Relaxed surfaces of GeCu3 (Cmcm)

Miller indices refer to the conventional cell with roughly a = 5.2 Å, b = 18.1 Å, c = 4.2 Å. A slab's termination, or an adsorbate's site, needn't be the most stable one. Unless it was free, the lattice is the bulk crystal's, which may come from another functional.

A (010) slab (12 Cu and 4 Ge atoms), relaxed in r2SCAN with the first 8 atoms held:
16
Lattice="4.1761 0 0 0 5.2319 0 0 0 21.6984" pbc="T T F"
Cu 3.132 0 5.935
Ge 3.132 2.616 5.88
Cu 1.044 1.325 6.554
Cu 1.044 3.907 6.554
Cu 3.132 1.301 8.078
Cu 3.132 3.931 8.078
Ge 1.044 0 8.813
Cu 1.044 2.616 8.85
Cu 3.132 0 10.401
Ge 3.132 2.616 10.42
Cu 1.044 1.316 11.089
Cu 1.044 3.916 11.089
Cu 3.132 1.308 12.661
Cu 3.132 3.924 12.661
Cu 1.044 0 13.193
Ge 1.044 2.616 13.397

A (010) slab with H added as an adsorbate (24 Cu, 8 Ge and 1 H atoms), relaxed in r2SCAN with the first 16 atoms held:
33
Lattice="4.1761 5.2319 0 -4.1761 5.2319 0 0 0 21.6984" pbc="T T F"
Ge 1.044 2.616 5.803
Ge 1.044 7.848 5.803
Cu -3.132 5.232 5.978
Cu 1.044 5.232 5.978
Cu -1.044 1.313 6.557
Cu -1.044 3.918 6.557
Cu -1.044 6.545 6.557
Cu -1.044 9.15 6.557
Cu -3.132 3.943 8.081
Cu 1.044 3.943 8.081
Cu -3.132 6.521 8.081
Cu 1.044 6.521 8.081
Ge -1.044 2.616 8.845
Cu -1.044 5.232 8.817
Cu 3.132 5.232 8.817
Ge -1.044 7.848 8.845
Ge -3.129 5.232 10.36
Ge 1.043 5.231 10.396
Cu 1.047 2.607 10.479
Cu 1.047 7.855 10.478
Cu -1.05 3.932 11.078
Cu 3.139 3.935 11.077
Cu -1.05 6.529 11.079
Cu 3.139 6.527 11.078
Cu 1.027 1.351 12.726
Cu 1.01 3.93 12.697
Cu 1.01 6.532 12.698
Cu 1.026 9.113 12.721
Ge -1.059 2.596 13.243
Cu 3.102 5.232 13.247
Ge -1.059 7.867 13.244
Cu -1.097 5.23 13.282
H -2.852 5.231 13.701

A (010) slab with H added as an adsorbate (24 Cu, 8 Ge and 1 H atoms), relaxed in r2SCAN with the first 16 atoms held:
33
Lattice="4.1761 5.2319 0 -4.1761 5.2319 0 0 0 21.6984" pbc="T T F"
Ge 1.044 2.616 5.803
Ge 1.044 7.848 5.803
Cu -3.132 5.232 5.978
Cu 1.044 5.232 5.978
Cu -1.044 1.313 6.557
Cu -1.044 3.918 6.557
Cu -1.044 6.545 6.557
Cu -1.044 9.15 6.557
Cu -3.132 3.943 8.081
Cu 1.044 3.943 8.081
Cu -3.132 6.521 8.081
Cu 1.044 6.521 8.081
Ge -1.044 2.616 8.845
Cu -1.044 5.232 8.817
Cu 3.132 5.232 8.817
Ge -1.044 7.848 8.845
Ge -3.132 5.232 10.358
Ge 1.044 5.232 10.394
Cu 1.044 2.613 10.475
Cu 1.044 7.85 10.475
Cu -1.05 3.935 11.08
Cu 3.138 3.935 11.08
Cu -1.05 6.529 11.08
Cu 3.138 6.529 11.08
Cu 1.044 1.369 12.708
Cu 1.044 3.942 12.701
Cu 1.044 6.522 12.701
Cu 1.044 9.095 12.708
Ge -1.044 2.616 13.247
Ge -1.044 7.848 13.247
Cu -1.083 5.232 13.267
Cu 3.171 5.232 13.267
H -3.132 5.232 13.681

A (010) slab with H added as an adsorbate (24 Cu, 8 Ge and 1 H atoms), relaxed in r2SCAN with the first 16 atoms held:
33
Lattice="4.1761 5.2319 0 -4.1761 5.2319 0 0 0 21.6984" pbc="T T F"
Ge -1.044 2.616 5.88
Cu -1.044 5.232 5.935
Cu 3.132 5.232 5.935
Ge -1.044 7.848 5.88
Cu 1.044 1.325 6.554
Cu 1.044 3.907 6.554
Cu 1.044 6.557 6.554
Cu 1.044 9.139 6.554
Cu -1.044 3.931 8.078
Cu 3.132 3.931 8.078
Cu -1.044 6.533 8.078
Cu 3.132 6.533 8.078
Cu 1.044 2.616 8.85
Ge -3.132 5.232 8.813
Ge 1.044 5.232 8.813
Cu 1.044 7.848 8.85
Cu -1.046 5.232 10.361
Cu 3.133 5.232 10.419
Ge -1.044 2.628 10.467
Ge -1.044 7.836 10.467
Cu -3.129 3.925 11.083
Cu 1.045 3.924 11.079
Cu -3.129 6.538 11.083
Cu 1.045 6.54 11.079
Cu -1.003 1.309 12.715
Cu -1.027 3.913 12.696
Cu -1.027 6.551 12.696
Cu -1.003 9.155 12.715
Cu -3.078 5.232 13.238
Cu 1.079 5.232 13.195
Ge 1.061 2.644 13.367
Ge 1.061 7.82 13.367
H -1.341 5.232 13.718

A (010) slab with H added as an adsorbate (24 Cu, 8 Ge and 1 H atoms), relaxed in r2SCAN with the first 16 atoms held:
33
Lattice="4.1761 5.2319 0 -4.1761 5.2319 0 0 0 21.6984" pbc="T T F"
Ge -1.044 2.616 5.88
Cu -1.044 5.232 5.935
Cu 3.132 5.232 5.935
Ge -1.044 7.848 5.88
Cu 1.044 1.325 6.554
Cu 1.044 3.907 6.554
Cu 1.044 6.557 6.554
Cu 1.044 9.139 6.554
Cu -1.044 3.931 8.078
Cu 3.132 3.931 8.078
Cu -1.044 6.533 8.078
Cu 3.132 6.533 8.078
Cu 1.044 2.616 8.85
Ge -3.132 5.232 8.813
Ge 1.044 5.232 8.813
Cu 1.044 7.848 8.85
Ge -1.049 2.616 10.387
Cu -1.043 5.232 10.417
Cu 3.133 5.232 10.417
Ge -1.038 7.848 10.388
Cu 1.045 1.313 11.102
Cu 1.045 3.918 11.101
Cu 1.045 6.553 11.071
Cu 1.045 9.142 11.071
Cu -1.027 1.324 12.672
Cu -1.027 3.906 12.672
Cu 3.118 3.906 12.672
Cu -1.058 6.556 12.672
Cu -3.131 5.215 13.163
Cu 1.045 5.247 13.163
Ge 1.046 7.847 13.348
Ge 1.046 2.615 13.527
H 1.045 2.613 15.073

A (010) slab with CH3 added as an adsorbate (1 C, 24 Cu, 8 Ge and 3 H atoms), relaxed in r2SCAN with the first 16 atoms held:
36
Lattice="4.1761 5.2319 0 -4.1761 5.2319 0 0 0 21.6984" pbc="T T F"
Ge -1.044 2.616 5.88
Cu -1.044 5.232 5.935
Cu 3.132 5.232 5.935
Ge -1.044 7.848 5.88
Cu 1.044 1.325 6.554
Cu 1.044 3.907 6.554
Cu 1.044 6.557 6.554
Cu 1.044 9.139 6.554
Cu -1.044 3.931 8.078
Cu 3.132 3.931 8.078
Cu -1.044 6.533 8.078
Cu 3.132 6.533 8.078
Cu 1.044 2.616 8.85
Ge -3.132 5.232 8.813
Ge 1.044 5.232 8.813
Cu 1.044 7.848 8.85
Ge -1.045 2.616 10.395
Cu -1.043 5.233 10.417
Cu 3.132 5.233 10.417
Ge -1.043 7.848 10.396
Cu 1.045 1.315 11.104
Cu 1.045 3.918 11.104
Cu 1.044 6.556 11.065
Cu 1.044 9.141 11.061
Cu -1.02 1.326 12.676
Cu -1.02 3.908 12.675
Cu 3.112 3.909 12.675
Cu -1.065 6.556 12.678
Cu -3.129 5.206 13.153
Cu 1.047 5.256 13.156
Ge 1.046 7.849 13.344
Ge 1.047 2.611 13.571
C 1.056 2.61 15.568
H 0.833 1.61 15.932
H 2.041 2.919 15.912
H 0.301 3.309 15.926

A (010) slab with CH3 added as an adsorbate (1 C, 24 Cu, 8 Ge and 3 H atoms), relaxed in r2SCAN with the first 16 atoms held:
36
Lattice="4.1761 5.2319 0 -4.1761 5.2319 0 0 0 21.6984" pbc="T T F"
Ge 1.044 2.616 5.803
Ge 1.044 7.848 5.803
Cu -3.132 5.232 5.978
Cu 1.044 5.232 5.978
Cu -1.044 1.313 6.557
Cu -1.044 3.918 6.557
Cu -1.044 6.545 6.557
Cu -1.044 9.15 6.557
Cu -3.132 3.943 8.081
Cu 1.044 3.943 8.081
Cu -3.132 6.521 8.081
Cu 1.044 6.521 8.081
Ge -1.044 2.616 8.845
Cu -1.044 5.232 8.817
Cu 3.132 5.232 8.817
Ge -1.044 7.848 8.845
Cu 1.056 2.616 10.407
Ge -3.132 5.233 10.42
Ge 1.044 5.231 10.42
Cu 1.033 7.848 10.404
Cu -1.044 1.313 11.06
Cu -1.044 3.918 11.06
Cu -1.043 6.555 11.144
Cu -1.043 9.141 11.144
Cu 1.06 1.336 12.68
Cu 1.06 3.896 12.68
Cu 1.028 6.571 12.676
Cu 1.028 9.124 12.676
Cu -1.047 5.206 13.216
Cu 3.13 5.258 13.216
Ge -1.044 2.616 13.252
Ge -1.046 7.848 13.511
C -1.043 7.848 15.512
H -0.526 6.959 15.872
H -2.073 7.848 15.866
H -0.526 8.737 15.872
